Relaxed structures: P63/mmc Zr(0001) on P63/mmc Sr(0001)

7 cells of Zr(0001) on 4 of Sr(0001), with [1-540] along [11-20]; the film is strained by −0.1% and −0.1% in the plane and +0.1% along its normal. The learned potential PET-MAD placed the film on the substrate, for up to three pairs of terminations. DFT then relaxed up to 6 Å on each side of the interface, with the rest of the substrate held and the rest of the film rigid, and the same atoms of each slab alone.

The interface (Sr16Zr35), relaxed in r2SCAN+rVV10:
51
Lattice="8.5509 0 0 -4.2755 7.4053 0 0 0 38.4" pbc="T T F"
Sr 0.009 2.471 7.312
Sr 4.285 2.471 7.312
Sr -2.129 6.174 7.312
Sr 2.147 6.174 7.312
Sr 2.146 1.243 10.761
Sr 6.421 1.243 10.761
Sr 0.008 4.946 10.761
Sr 4.284 4.946 10.761
Sr 0.003 2.474 14.261
Sr 4.282 2.465 14.263
Sr -2.131 6.173 14.263
Sr 2.15 6.174 14.259
Sr 2.114 1.243 17.857
Sr 6.406 1.252 17.873
Sr 4.281 4.942 17.857
Sr 0.001 4.972 17.858
Zr 3.373 0.132 20.963
Zr 0.861 2.328 20.958
Zr 3.917 3.261 20.966
Zr -1.587 4.35 20.958
Zr 1.577 5.437 20.966
Zr 4.566 6.536 20.971
Zr 6.396 1.204 21.107
Zr 1.528 0.515 23.434
Zr 5.189 4.729 23.433
Zr -0.307 5.786 23.426
Zr 4.555 1.551 23.482
Zr -0.907 2.644 23.482
Zr 2.136 3.674 23.463
Zr 2.764 6.829 23.482
Zr 3.366 0.16 26.067
Zr 6.42 1.218 26.067
Zr 0.923 2.276 26.067
Zr 3.976 3.334 26.067
Zr -1.52 4.391 26.067
Zr 1.533 5.449 26.067
Zr 4.587 6.507 26.067
Zr 1.532 0.513 28.674
Zr 4.586 1.571 28.674
Zr -0.911 2.628 28.674
Zr 2.143 3.686 28.674
Zr 5.197 4.744 28.674
Zr -0.3 5.802 28.674
Zr 2.754 6.86 28.674
Zr 3.36 0.155 31.104
Zr 6.414 1.213 31.104
Zr 0.917 2.271 31.104
Zr 3.971 3.329 31.104
Zr -1.526 4.387 31.104
Zr 1.528 5.445 31.104
Zr 4.582 6.503 31.104

The strained slab of P63/mmc Zr(0001) alone (Zr35), relaxed in r2SCAN+rVV10:
35
Lattice="8.5509 0 0 -4.2755 7.4053 0 0 0 24" pbc="T T F"
Zr 3.293 0.147 6.955
Zr 6.347 1.204 6.954
Zr 0.853 2.261 6.955
Zr 3.906 3.32 6.955
Zr -1.594 4.379 6.955
Zr 1.461 5.435 6.954
Zr 4.517 6.494 6.956
Zr 1.529 0.525 9.369
Zr 4.582 1.582 9.368
Zr -0.914 2.641 9.369
Zr 2.14 3.699 9.367
Zr 5.194 4.756 9.369
Zr -0.304 5.814 9.369
Zr 2.75 6.873 9.369
Zr 3.356 0.153 12.002
Zr 6.41 1.211 12.002
Zr 0.913 2.268 12.002
Zr 3.967 3.326 12.002
Zr -1.53 4.384 12.002
Zr 1.524 5.442 12.002
Zr 4.578 6.5 12.002
Zr 1.522 0.505 14.609
Zr 4.576 1.563 14.609
Zr -0.921 2.621 14.609
Zr 2.133 3.679 14.609
Zr 5.187 4.737 14.609
Zr -0.31 5.795 14.609
Zr 2.744 6.853 14.609
Zr 3.35 0.148 17.039
Zr 6.404 1.206 17.039
Zr 0.907 2.264 17.039
Zr 3.961 3.322 17.039
Zr -1.536 4.38 17.039
Zr 1.518 5.437 17.039
Zr 4.572 6.495 17.039
